Relaxed point defects in AlV2Os3 (P-3m1)

Each is one defect in a periodic cell, named by the atoms that it adds and removes. Nearby atoms may have rearranged, and its site needn't be the most stable one. Unless it was free, the lattice is the bulk crystal's, which may come from another functional.

One Al vacancy (Al11Os36V24), relaxed in r2SCAN:
71
Lattice="8.479 0 -5.1954 -4.2395 7.343 -5.1954 4.2395 7.343 5.1954" pbc="T T T"
Os 4.239 7.343 -7.813
V 4.237 4.911 -6.917
V 2.134 8.561 -6.917
V 6.347 8.557 -6.917
Os 2.111 6.115 -6.074
Os 6.367 6.113 -6.074
Os 4.241 9.8 -6.074
Al 2.12 3.671 -5.195
Al 6.369 3.666 -5.194
Al -0.01 7.337 -5.194
Al 4.239 7.343 -5.215
Al 6.359 11.026 -5.194
Os 6.401 1.204 -4.339
Os -0.005 4.889 -4.302
Os 4.244 4.896 -4.322
Os 8.487 4.895 -4.302
Os -2.158 8.541 -4.339
Os 2.118 8.563 -4.322
Os 6.357 8.571 -4.322
Os 4.236 12.245 -4.302
Os 8.476 12.284 -4.339
V 4.284 2.43 -3.51
V 8.484 2.412 -3.514
V -2.153 6.133 -3.514
V 2.119 6.11 -3.49
V 6.367 6.123 -3.49
V -0.038 9.761 -3.51
V 4.232 9.795 -3.49
V 8.472 9.838 -3.51
V 6.388 13.484 -3.514
Os 4.239 0 -2.598
Os -2.12 3.671 -2.598
Os 2.132 3.663 -2.602
Os 6.372 3.678 -2.594
Os -0.001 7.328 -2.594
Os 4.239 7.343 -2.598
Os 8.48 7.358 -2.602
Os 2.106 11.008 -2.602
Os 6.347 11.023 -2.594
V 2.091 1.202 -1.682
V 0.007 4.848 -1.685
V 4.247 4.891 -1.706
V 8.517 4.925 -1.685
V 2.112 8.563 -1.706
V 6.359 8.576 -1.706
V 10.632 8.553 -1.682
V -0.005 12.274 -1.682
V 4.195 12.256 -1.685
Os 0.003 2.402 -0.856
Os 4.243 2.441 -0.894
Os 2.122 6.115 -0.873
Os 6.361 6.123 -0.873
Os 10.637 6.145 -0.856
Os -0.008 9.791 -0.894
Os 4.235 9.79 -0.873
Os 8.484 9.797 -0.894
Os 2.078 13.482 -0.856
Al 2.12 3.66 -0.001
Al 6.359 3.671 0
Al 0 7.343 0
Al 4.239 7.343 0.019
Al 8.489 7.349 -0.001
Al 2.11 11.02 -0.001
Os 4.238 4.886 0.879
Os 2.112 8.573 0.879
Os 6.368 8.571 0.879
V 2.132 6.129 1.721
V 6.345 6.125 1.721
V 4.242 9.775 1.721
Os 2.12 3.671 2.598
Os 4.239 7.343 2.617
